Relaxed surfaces of V2Ti3Sn3 (P63/mcm)

Miller indices refer to the conventional cell with roughly a = 7.9 Å, c = 5.3 Å. A slab's termination, or an adsorbate's site, needn't be the most stable one. Unless it was free, the lattice is the bulk crystal's, which may come from another functional.

A (0001) slab (12 Sn, 12 Ti and 8 V atoms, net moment 8.4 μB), relaxed in RPBE:
32
Lattice="8.05 0 0 -4.025 6.9715 0 0 0 25.3963" pbc="T T F"
V 0 4.648 7.685
Sn 3.236 0.204 8.41
Sn 6.255 2.7 8.41
Sn 2.584 4.067 8.41
Ti 0.841 1.708 8.91
Ti -2.966 5.39 8.91
Ti 2.126 6.846 8.91
V 0 4.648 9.951
V 4.025 2.324 10.104
Ti 1.905 0.023 11.234
Ti 7.078 1.638 11.234
Ti 3.092 5.31 11.234
Sn 1.579 2.798 11.401
Sn -2.391 4.205 11.401
Sn 0.812 6.94 11.401
V 4.025 2.324 12.625
V 0 4.648 12.772
Sn 3.213 0.031 13.996
Sn 6.416 2.767 13.996
Sn 2.446 4.173 13.996
Ti 0.933 1.661 14.162
Ti -3.053 5.333 14.162
Ti 2.12 6.949 14.162
V 0 4.648 15.292
V 4.025 2.324 15.446
Ti 1.899 0.126 16.487
Ti 6.991 1.582 16.487
Ti 3.184 5.264 16.487
Sn 1.441 2.904 16.987
Sn -2.23 4.271 16.987
Sn 0.789 6.767 16.987
V 4.025 2.324 17.711

A (0001) slab with Cl added as an adsorbate (1 Cl, 12 Sn, 12 Ti and 8 V atoms, net moment 7 μB), relaxed in RPBE with the first 23 atoms held:
33
Lattice="8.05 0 0 -4.025 6.9715 0 0 0 25.3963" pbc="T T F"
V 0 4.648 6.435
Sn 3.236 0.204 7.16
Sn 6.255 2.7 7.16
Sn 2.584 4.067 7.16
Ti 0.841 1.708 7.66
Ti -2.966 5.39 7.66
Ti 2.126 6.846 7.66
V 0 4.648 8.701
V 4.025 2.324 8.854
Ti 1.905 0.023 9.984
Ti 7.078 1.638 9.984
Ti 3.092 5.31 9.984
Sn 1.579 2.798 10.151
Sn -2.391 4.205 10.151
Sn 0.812 6.94 10.151
V 4.025 2.324 11.375
V 0 4.648 11.522
Sn 3.213 0.031 12.746
Sn 6.416 2.767 12.746
Sn 2.446 4.173 12.746
Ti 0.933 1.661 12.912
Ti -3.053 5.333 12.912
Ti 2.12 6.949 12.912
V 0 4.648 14.02
V 4.025 2.324 14.169
Ti 1.906 0.138 15.28
Ti 6.977 1.581 15.28
Ti 3.192 5.252 15.28
Sn 1.473 2.95 15.666
Sn -2.207 4.221 15.666
Sn 0.733 6.773 15.666
V 4.025 2.324 16.424
Cl 0 0 16.945

A (0001) slab with OH added as an adsorbate (1 H, 1 O, 12 Sn, 12 Ti and 8 V atoms, net moment 4.7 μB), relaxed in RPBE with the first 23 atoms held:
34
Lattice="8.05 0 0 -4.025 6.9715 0 0 0 25.3963" pbc="T T F"
V 0 4.648 6.435
Sn 3.236 0.204 7.16
Sn 6.255 2.7 7.16
Sn 2.584 4.067 7.16
Ti 0.841 1.708 7.66
Ti -2.966 5.39 7.66
Ti 2.126 6.846 7.66
V 0 4.648 8.701
V 4.025 2.324 8.854
Ti 1.905 0.023 9.984
Ti 7.078 1.638 9.984
Ti 3.092 5.31 9.984
Sn 1.579 2.798 10.151
Sn -2.391 4.205 10.151
Sn 0.812 6.94 10.151
V 4.025 2.324 11.375
V 0 4.648 11.522
Sn 3.213 0.031 12.746
Sn 6.416 2.767 12.746
Sn 2.446 4.173 12.746
Ti 0.933 1.661 12.912
Ti -3.053 5.333 12.912
Ti 2.12 6.949 12.912
V 0 4.648 14.013
V 4.025 2.324 14.149
Ti 1.826 0.112 15.237
Ti 7.039 1.526 15.238
Ti 3.208 5.334 15.237
Sn 1.497 2.99 15.697
Sn -2.185 4.181 15.698
Sn 0.687 6.773 15.698
O -0.001 0 16.294
V 4.025 2.324 16.394
H 0 0.001 17.266
